Relaxed surfaces of Ca2Rh2In (C2/c)

Miller indices refer to the conventional cell with roughly a = 10.3 Å, b = 5.7 Å, c = 8.0 Å, beta = 104.4°. A slab's termination, or an adsorbate's site, needn't be the most stable one. Unless it was free, the lattice is the bulk crystal's, which may come from another functional.

A (11-1) slab with N added as an adsorbate (8 Ca, 4 In, 1 N and 8 Rh atoms), relaxed in RPBE with the first 10 atoms held:
21
Lattice="5.9742 0 0 1.4805 8.8185 0 0 0 22.8085" pbc="T T F"
In 3.712 5.761 6.29
Ca 3.546 2.356 6.487
Rh 3.811 8.327 7.048
Ca 6.689 7.171 7.184
Rh 5.458 4.382 7.841
Rh 2.064 4.394 7.986
Ca 0.677 1.604 8.566
Rh 3.749 0.5 8.909
Ca 3.829 6.565 9.516
In 3.82 3.139 9.635
Ca 0.813 4.55 10.742
In 6.786 8.056 10.73
Rh 5.442 1.883 11.379
Ca 2.574 0.895 11.755
Rh 2.466 6.773 12.449
Rh 5.287 6.916 12.722
Ca 3.947 4.026 13.109
Rh 0.861 2.939 13.227
N 3.76 7.856 13.321
Ca 0.143 0.197 14.017
In 0.949 5.371 14.274

A (11-1) slab with N added as an adsorbate (8 Ca, 4 In, 1 N and 8 Rh atoms), relaxed in RPBE with the first 10 atoms held:
21
Lattice="5.9742 0 0 1.4805 8.8185 0 0 0 22.8085" pbc="T T F"
In 3.712 5.761 6.29
Ca 3.546 2.356 6.487
Rh 3.811 8.327 7.048
Ca 6.689 7.171 7.184
Rh 5.458 4.382 7.841
Rh 2.064 4.394 7.986
Ca 0.677 1.604 8.566
Rh 3.749 0.5 8.909
Ca 3.829 6.565 9.516
In 3.82 3.139 9.635
In 6.825 8.043 10.651
Ca 0.854 4.534 10.836
Rh 5.415 1.842 11.374
Ca 2.525 0.694 11.711
Rh 2.534 6.762 12.412
Rh 5.476 6.687 12.653
Rh 0.903 2.669 13.297
Ca 4.008 3.748 13.34
N 3.914 6.108 13.481
Ca 5.68 0.051 13.912
In 1.087 5.134 14.276

A (11-1) slab (8 Ca, 4 In and 8 Rh atoms), relaxed in RPBE with the first 10 atoms held:
20
Lattice="5.9742 0 0 1.4805 8.8185 0 0 0 22.8085" pbc="T T F"
In 3.712 5.761 6.29
Ca 3.546 2.356 6.487
Rh 3.811 8.327 7.048
Ca 6.689 7.171 7.184
Rh 5.458 4.382 7.841
Rh 2.064 4.394 7.986
Ca 0.677 1.604 8.566
Rh 3.749 0.5 8.909
Ca 3.829 6.565 9.516
In 3.82 3.139 9.635
In 6.81 8.043 10.678
Ca 0.831 4.619 10.787
Rh 5.399 1.867 11.394
Ca 2.508 0.762 11.741
Rh 2.61 6.795 12.31
Rh 5.181 6.791 12.467
Ca 3.953 4.014 13.124
Rh 0.852 2.852 13.256
Ca 5.635 0.012 13.824
In 0.968 5.426 14.008
